Relaxed surfaces of HfInCu4 (P-6m2)

Miller indices refer to the conventional cell with roughly a = 5.0 Å, c = 8.1 Å. A slab's termination, or an adsorbate's site, needn't be the most stable one. Unless it was free, the lattice is the bulk crystal's, which may come from another functional.

A (0001) slab (8 Cu, 2 Hf and 2 In atoms), relaxed in RPBE with the first 6 atoms held:
12
Lattice="5.0409 0 0 -2.5204 4.3655 0 0 0 21.794" pbc="T T F"
Cu 0 1.489 6.379
Cu -1.231 3.621 6.379
Cu 1.231 3.621 6.379
In 2.52 1.455 7.893
Cu 0 0 8.334
Hf 0 2.91 8.885
Cu 1.26 0.727 10.463
Cu 3.781 0.727 10.463
Cu 2.52 2.911 10.463
Hf 0 2.91 11.983
Cu 0 0 12.675
In 2.52 1.455 13.054

A (0001) slab (8 Cu, 2 Hf and 2 In atoms), relaxed in RPBE with the first 6 atoms held:
12
Lattice="5.0409 0 0 -2.5204 4.3655 0 0 0 21.794" pbc="T T F"
In 2.52 1.455 6.235
Cu 0 0 6.619
Hf 0 2.91 7.309
Cu 1.262 0.729 8.825
Cu 3.779 0.729 8.825
Cu 2.52 2.908 8.825
Hf 0 2.91 10.407
Cu 0 0 10.892
In 2.52 1.455 11.589
Cu 0 1.482 12.905
Cu -1.237 3.625 12.905
Cu 1.237 3.625 12.905

A (0001) slab with Cl added as an adsorbate (1 Cl, 8 Cu, 2 Hf and 2 In atoms), relaxed in RPBE with the first 6 atoms held:
13
Lattice="5.0409 0 0 -2.5204 4.3655 0 0 0 21.794" pbc="T T F"
In 2.52 1.455 6.235
Cu 0 0 6.619
Hf 0 2.91 7.309
Cu 1.262 0.729 8.825
Cu 3.779 0.729 8.825
Cu 2.52 2.908 8.825
Hf 0 2.91 10.444
Cu 0 0 10.884
In 2.52 1.455 11.547
Cu 0 1.491 12.923
Cu -1.229 3.62 12.923
Cu 1.229 3.62 12.923
Cl 0 0 14.789

A (0001) slab with Cl added as an adsorbate (1 Cl, 8 Cu, 2 Hf and 2 In atoms), relaxed in RPBE with the first 6 atoms held:
13
Lattice="5.0409 0 0 -2.5204 4.3655 0 0 0 21.794" pbc="T T F"
Cu 0 1.489 6.379
Cu -1.231 3.621 6.379
Cu 1.231 3.621 6.379
In 2.52 1.455 7.893
Cu 0 0 8.334
Hf 0 2.91 8.885
Cu 1.259 0.727 10.407
Cu 3.782 0.727 10.407
Cu 2.52 2.912 10.407
Hf 0 2.91 12.202
Cu 0 0 12.53
In 2.52 1.455 12.844
Cl 0 2.91 14.648

A (0001) slab with OH added as an adsorbate (8 Cu, 1 H, 2 Hf, 2 In and 1 O atoms), relaxed in RPBE with the first 6 atoms held:
14
Lattice="5.0409 0 0 -2.5204 4.3655 0 0 0 21.794" pbc="T T F"
Cu 0 1.489 6.379
Cu -1.231 3.621 6.379
Cu 1.231 3.621 6.379
In 2.52 1.455 7.893
Cu 0 0 8.334
Hf 0 2.91 8.885
Cu 1.268 0.721 10.392
Cu 3.79 0.722 10.408
Cu 2.53 2.907 10.393
Hf 0 2.91 12.319
Cu -2.505 4.357 12.517
In 2.525 1.453 12.806
O 0.022 2.896 14.307
H -0.573 3.247 14.982

A (0001) slab with OH added as an adsorbate (8 Cu, 1 H, 2 Hf, 2 In and 1 O atoms), relaxed in RPBE with the first 6 atoms held:
14
Lattice="5.0409 0 0 -2.5204 4.3655 0 0 0 21.794" pbc="T T F"
In 2.52 1.455 6.235
Cu 0 0 6.619
Hf 0 2.91 7.309
Cu 1.262 0.729 8.825
Cu 3.779 0.729 8.825
Cu 2.52 2.908 8.825
Hf 0 2.91 10.447
Cu 0 0 10.885
In 2.52 1.455 11.535
Cu 0 1.504 12.916
Cu -1.218 3.614 12.916
Cu 1.218 3.614 12.915
O 0 0 14.325
H 2.519 4.365 15.293
